Relaxed structures: Zn0.125Cd0.875Te/Hg0.3125Mg0.6875S0.125Se0.25Te0.625 on Zn0.25Cd0.75Te(001)

Each layer is strained to the substrate's lattice, and an alloy is one quasirandom cell.

Bulk Hg0.3125Mg0.6875S0.125Se0.25Te0.625, strained in its (001) plane (5 Hg, 11 Mg, 2 S, 4 Se and 10 Te atoms), relaxed in r2SCAN+rVV10:
32
Lattice="9.0764 0 0 0 9.0764 0 0 0 12.0035" pbc="T T T"
Mg 0.227 4.482 0.944
Mg 4.313 4.495 0.933
Mg 4.534 0.033 1.037
Mg 0 0.057 1.055
Te 6.802 4.422 2.235
Se 2.277 0.073 2.345
Se 6.798 0.136 2.312
S 2.278 4.476 2.343
Mg 2.269 6.753 3.403
Mg 2.331 2.326 3.744
Hg 6.844 6.849 3.666
Mg 6.721 2.178 3.914
Se 0.036 2.29 5.043
S 4.483 2.272 5.034
Te 4.448 6.833 5.103
Te 0.13 6.808 5.154
Mg 0.001 4.382 6.529
Hg 4.458 0.159 6.586
Hg 4.5 4.414 6.585
Hg 0.077 0.112 6.683
Se 2.294 0.06 8.197
Te 6.783 0.058 8.219
Te 2.212 4.471 8.208
Te 6.842 4.517 8.172
Mg 2.292 2.12 9.708
Hg 2.263 6.892 9.732
Mg 6.809 2.313 9.847
Mg 6.804 6.802 9.777
Te 0.064 2.234 11.342
Te 4.496 2.235 11.354
Te 4.54 6.829 11.416
Te 9.067 6.837 11.436

A superlattice of the two layers (20 Cd, 6 Hg, 18 Mg, 4 S, 7 Se, 37 Te and 4 Zn atoms), relaxed in r2SCAN:
96
Lattice="9.0764 0 0 0 9.0764 0 0 0 37.6778" pbc="T T T"
Cd 4.516 0.196 0.717
Cd 4.56 4.343 0.677
Cd 9.052 4.399 0.731
Zn 0.014 0.179 0.761
Te 2.175 0.087 2.304
Te 6.89 0.167 2.318
Te 2.285 4.491 2.347
Te 6.789 4.4 2.423
Cd 2.265 6.837 3.922
Cd 6.805 6.851 3.893
Zn 6.824 2.254 4
Cd 2.26 2.278 4.085
Te 4.662 2.266 5.585
Te 8.954 2.28 5.604
Te 4.541 6.817 5.606
Te 9.067 6.813 5.605
Cd 4.554 0.009 7.3
Cd 9.055 0.006 7.293
Cd 4.558 4.536 7.311
Cd 9.056 4.548 7.306
Te 2.262 0.008 8.967
Te 2.257 4.542 8.996
Te 6.817 4.55 9.026
Te 6.809 9.075 8.998
Cd 2.239 2.257 10.691
Cd 6.834 2.259 10.694
Cd 2.236 6.831 10.703
Cd 6.833 6.827 10.705
Te 4.541 2.277 12.337
Te 9.07 2.178 12.432
Te 4.546 6.806 12.352
Te 9.059 6.919 12.449
Cd 4.597 0.01 14.029
Zn 9.041 0.022 14.016
Cd 4.572 4.535 14.04
Cd 9.052 4.541 14.02
Te 2.171 9.056 15.503
Te 6.923 0.077 15.676
Te 2.268 4.573 15.659
Te 6.819 4.459 15.764
Cd 2.258 2.215 17.211
Zn 6.84 2.253 17.267
Cd 2.239 6.879 17.303
Cd 6.845 6.822 17.36
Te 4.622 2.229 18.774
Te 9.014 2.249 18.827
Te 4.513 6.84 18.988
Te 0.036 6.83 19.073
Mg 0.195 4.448 20.526
Mg 4.356 4.462 20.452
Mg 4.558 0.074 20.561
Mg 9.072 0.096 20.607
Se 2.294 0.111 21.89
Se 6.799 0.14 21.899
S 2.299 4.448 21.879
Te 6.79 4.391 21.855
Mg 2.276 6.758 22.945
Mg 2.355 2.329 23.349
Hg 6.837 6.841 23.261
Mg 6.722 2.147 23.539
Se 0.048 2.292 24.682
S 4.489 2.26 24.683
Te 0.144 6.807 24.742
Te 4.431 6.829 24.709
Hg 4.453 0.133 26.243
Mg 0.004 4.395 26.17
Hg 4.499 4.423 26.236
Hg 0.075 0.094 26.327
Te 6.846 4.506 27.845
Te 6.783 0.045 27.903
Se 2.288 0.051 27.884
Te 2.207 4.465 27.875
Mg 2.278 2.117 29.398
Hg 2.263 6.878 29.437
Mg 6.798 6.783 29.473
Mg 6.8 2.305 29.551
Te 0.06 2.24 31.067
Te 4.478 2.256 31.086
Te 4.541 6.809 31.143
Te 9.06 6.823 31.15
Mg 0.232 4.487 32.696
Mg 4.311 4.503 32.726
Mg 0.007 0.045 32.776
Mg 4.517 0.027 32.757
Se 6.792 0.118 34.038
Te 6.823 4.412 34.026
Se 2.271 0.041 34.113
S 2.258 4.486 34.158
Mg 2.242 6.758 35.293
Hg 6.85 6.849 35.443
Mg 2.319 2.289 35.533
Mg 6.741 2.134 35.666
S 4.502 2.256 36.806
Se 0.022 2.15 36.904
Te 4.47 6.818 36.948
Te 0.071 6.931 37.055
